Relaxed crystal structures

Cu2FeSiSe4 (I-42m), relaxed in r2SCAN:
{"group": "I-42m", "cell": {"a": 5.562, "c": 10.89}, "sites": [["Cu", "4d", 0, 0.5, 0.25], ["Fe", "2a", 0, 0, 0], ["Si", "2b", 0, 0, 0.5], ["Se", "8i", 0.2384, 0.2384, 0.3758]]}

Fe2SiO4 (Pnma), relaxed in r2SCAN:
{"group": "Pbnm", "cell": {"a": 4.821, "b": 10.405, "c": 6.055}, "sites": [["Fe", "4a", 0, 0, 0], ["Fe", "4c", 0.9854, 0.2799, 0.25], ["Si", "4c", 0.4326, 0.0979, 0.25], ["O", "4c", 0.77, 0.0905, 0.25], ["O", "4c", 0.208, 0.4531, 0.25], ["O", "8d", 0.2924, 0.1671, 0.0347]]}

Ni6Fe3Si3O16 (R3m), relaxed in r2SCAN:
{"group": "R3m", "cell": {"a": 5.768, "c": 28.013}, "sites": [["Fe", "3a", 0, 0, 0.997], ["Fe", "3a", 0, 0, 0.4947], ["Fe", "3a", 0, 0, 0.6816], ["Si", "3a", 0, 0, 0.3081], ["Si", "3a", 0, 0, 0.1827], ["Si", "3a", 0, 0, 0.8076], ["Ni", "9b", 0.1658, 0.8342, 0.0794], ["Ni", "9b", 0.8336, 0.1664, 0.9107], ["O", "3a", 0, 0, 0.6147], ["O", "3a", 0, 0, 0.3672], ["O", "3a", 0, 0, 0.1239], ["O", "3a", 0, 0, 0.8669], ["O", "9b", 0.8408, 0.1592, 0.0381], ["O", "9b", 0.1758, 0.8242, 0.9549], ["O", "9b", 0.8231, 0.1769, 0.5354], ["O", "9b", 0.1769, 0.8231, 0.4549]]}

Ni6Fe3Si3O16 (C2), relaxed in r2SCAN:
{"group": "C2", "cell": {"a": 8.134, "b": 8.111, "c": 8.146, "beta": 89.31}, "sites": [["Fe", "2a", 0, 0, 0], ["Fe", "4c", 0.6191, 0.3754, 0.3799], ["Si", "2b", 0, 0.4976, 0.5], ["Si", "4c", 0.2466, 0.2479, 0.2435], ["Ni", "4c", 0.6248, 0.124, 0.1279], ["Ni", "4c", 0.8745, 0.3741, 0.1277], ["Ni", "4c", 0.8725, 0.1265, 0.3763], ["O", "4c", 0.1296, 0.87, 0.1377], ["O", "4c", 0.8676, 0.1308, 0.1367], ["O", "4c", 0.8809, 0.3818, 0.3855], ["O", "4c", 0.1172, 0.6197, 0.3855], ["O", "4c", 0.363, 0.3649, 0.3645], ["O", "4c", 0.1296, 0.1299, 0.367], ["O", "4c", 0.3672, 0.131, 0.1291], ["O", "4c", 0.1305, 0.3667, 0.1295]]}

Co6Fe3Si3O16 (C2), relaxed in r2SCAN:
{"group": "C2", "cell": {"a": 8.16, "b": 8.166, "c": 8.218, "beta": 89.68}, "sites": [["Fe", "2a", 0, 0, 0], ["Fe", "4c", 0.6183, 0.3768, 0.3822], ["Si", "2b", 0, 0.5013, 0.5], ["Si", "4c", 0.2474, 0.2485, 0.2465], ["Co", "4c", 0.6248, 0.1273, 0.1314], ["Co", "4c", 0.8727, 0.3764, 0.1278], ["Co", "4c", 0.8706, 0.1289, 0.3741], ["O", "4c", 0.1265, 0.8724, 0.1397], ["O", "4c", 0.8688, 0.1308, 0.1351], ["O", "4c", 0.8801, 0.3877, 0.3866], ["O", "4c", 0.1161, 0.6236, 0.3882], ["O", "4c", 0.3631, 0.3654, 0.3645], ["O", "4c", 0.1305, 0.1322, 0.3681], ["O", "4c", 0.3676, 0.132, 0.1323], ["O", "4c", 0.1327, 0.3663, 0.1311]]}

Mn6Fe3Si3O16 (C2), relaxed in r2SCAN:
{"group": "C2", "cell": {"a": 8.346, "b": 8.333, "c": 8.386, "beta": 89.63}, "sites": [["Fe", "2a", 0, 0, 0], ["Fe", "4c", 0.6212, 0.372, 0.3775], ["Si", "2b", 0, 0.5008, 0.5], ["Si", "4c", 0.2504, 0.2453, 0.2521], ["Mn", "4c", 0.6251, 0.1205, 0.1259], ["Mn", "4c", 0.8748, 0.3772, 0.1266], ["Mn", "4c", 0.8733, 0.125, 0.3772], ["O", "4c", 0.1271, 0.871, 0.1466], ["O", "4c", 0.8706, 0.1272, 0.1318], ["O", "4c", 0.8822, 0.3862, 0.3908], ["O", "4c", 0.1138, 0.6185, 0.3878], ["O", "4c", 0.365, 0.3579, 0.3701], ["O", "4c", 0.1362, 0.128, 0.3657], ["O", "4c", 0.3664, 0.1347, 0.1353], ["O", "4c", 0.1371, 0.361, 0.1398]]}

Fe9Si3O16 (C2), relaxed in r2SCAN:
{"group": "C2", "cell": {"a": 8.23, "b": 8.226, "c": 8.227, "beta": 90.58}, "sites": [["Fe", "2a", 0, 0, 0], ["Fe", "4c", 0.6212, 0.3682, 0.3802], ["Si", "2b", 0, 0.5021, 0.5], ["Si", "4c", 0.241, 0.2489, 0.2575], ["Fe", "4c", 0.6102, 0.1146, 0.1052], ["Fe", "4c", 0.8698, 0.3799, 0.1236], ["Fe", "4c", 0.8635, 0.1348, 0.3681], ["O", "4c", 0.1282, 0.865, 0.1337], ["O", "4c", 0.8637, 0.1249, 0.1312], ["O", "4c", 0.8811, 0.3883, 0.3862], ["O", "4c", 0.111, 0.6187, 0.3826], ["O", "4c", 0.3591, 0.3674, 0.3692], ["O", "4c", 0.1277, 0.1312, 0.3748], ["O", "4c", 0.3558, 0.1351, 0.1428], ["O", "4c", 0.1233, 0.3605, 0.1388]]}

Ni6Fe3Si3O16 (C2), relaxed in HSE06:
{"group": "C2", "cell": {"a": 8.143, "b": 8.13, "c": 8.155, "beta": 90.66}, "sites": [["Ni", "4c", 0.1255, 0, 0.1277], ["Ni", "4c", 0.1249, 0.7504, 0.8724], ["Ni", "4c", 0.1279, 0.2457, 0.3761], ["Fe", "2a", 0, 0.3745, 0], ["Fe", "4c", 0.1177, 0.4986, 0.6189], ["Si", "2b", 0, 0.8756, 0.5], ["Si", "4c", 0.2465, 0.1268, 0.7554], ["O", "4c", 0.1167, 0.7535, 0.6143], ["O", "4c", 0.1196, 0.9911, 0.3863], ["O", "4c", 0.1292, 0.5043, 0.8609], ["O", "4c", 0.1297, 0.2444, 0.632], ["O", "4c", 0.1309, 0.0079, 0.8691], ["O", "4c", 0.1319, 0.2438, 0.1364], ["O", "4c", 0.1332, 0.7431, 0.1302], ["O", "4c", 0.1371, 0.5096, 0.3655]]}

Ni6Fe3Si3O16 (Cm), relaxed in r2SCAN:
{"group": "Im", "cell": {"a": 11.664, "b": 5.685, "c": 8.225, "beta": 90.49}, "sites": [["Ni", "2a", 0, 0, 0.002], ["Ni", "2a", 0.5036, 0, -0.0087], ["Ni", "2a", 0.2563, 0, 0.972], ["Ni", "2a", 0.7537, 0, 0.0188], ["Fe", "4b", 0.1293, 0.2382, 0.2499], ["Ni", "4b", 0.3799, 0.2502, 0.2499], ["Fe", "2a", 0.1213, 0, 0.626], ["Si", "2a", 0.3829, 0, 0.6174], ["Si", "2a", 0.6246, 0, 0.3803], ["Si", "2a", 0.8787, 0, 0.3847], ["O", "2a", 0.2565, 0, 0.2188], ["O", "2a", 0.7534, 0, 0.7694], ["O", "2a", 0.268, 0, 0.7305], ["O", "2a", 0.7519, 0, 0.2844], ["O", "2a", 0.9862, 0, 0.2566], ["O", "2a", 0.5178, 0, 0.251], ["O", "2a", 0.498, 0, 0.7347], ["O", "2a", 0.997, 0, 0.7632], ["O", "4b", 0.1267, 0.2596, 0.993], ["O", "4b", 0.3807, 0.2607, 0.9956], ["O", "4b", 0.6267, 0.2418, 0.9865], ["O", "4b", 0.8786, 0.2615, 0.0039]]}

Ni6Fe3Si3O16 (Pmm2), relaxed in r2SCAN:
{"group": "Pmm2", "cell": {"a": 5.695, "b": 11.762, "c": 8.113}, "sites": [["Fe", "1a", 0, 0, 0.375], ["Fe", "1c", 0.5, 0, 0.6302], ["Fe", "4i", 0.2391, 0.2503, 0.0041], ["Si", "2g", 0, 0.2606, 0.3772], ["Si", "2h", 0.5, 0.2607, 0.6323], ["Si", "1b", 0, 0.5, 0.1312], ["Si", "1d", 0.5, 0.5, 0.8792], ["Ni", "2e", 0.2534, 0, 0.0033], ["Ni", "2f", 0.2509, 0.5, 0.5039], ["Ni", "2g", 0, 0.1259, 0.7318], ["Ni", "2h", 0.5, 0.1269, 0.2752], ["Ni", "2g", 0, 0.3785, 0.7539], ["Ni", "2h", 0.5, 0.3776, 0.2512], ["O", "2g", 0, 0.1264, 0.9819], ["O", "2h", 0.5, 0.1331, 0.0263], ["O", "2g", 0, 0.1444, 0.4857], ["O", "2h", 0.5, 0.145, 0.5223], ["O", "2g", 0, 0.3738, 0.4986], ["O", "2h", 0.5, 0.3733, 0.5093], ["O", "2g", 0, 0.3864, 0.0117], ["O", "2h", 0.5, 0.3847, 0.9959], ["O", "2e", 0.268, 0, 0.2521], ["O", "2e", 0.2331, 0, 0.7542], ["O", "4i", 0.236, 0.2587, 0.2581], ["O", "4i", 0.2617, 0.2587, 0.7497], ["O", "2f", 0.2383, 0.5, 0.2484], ["O", "2f", 0.2625, 0.5, 0.7596]]}
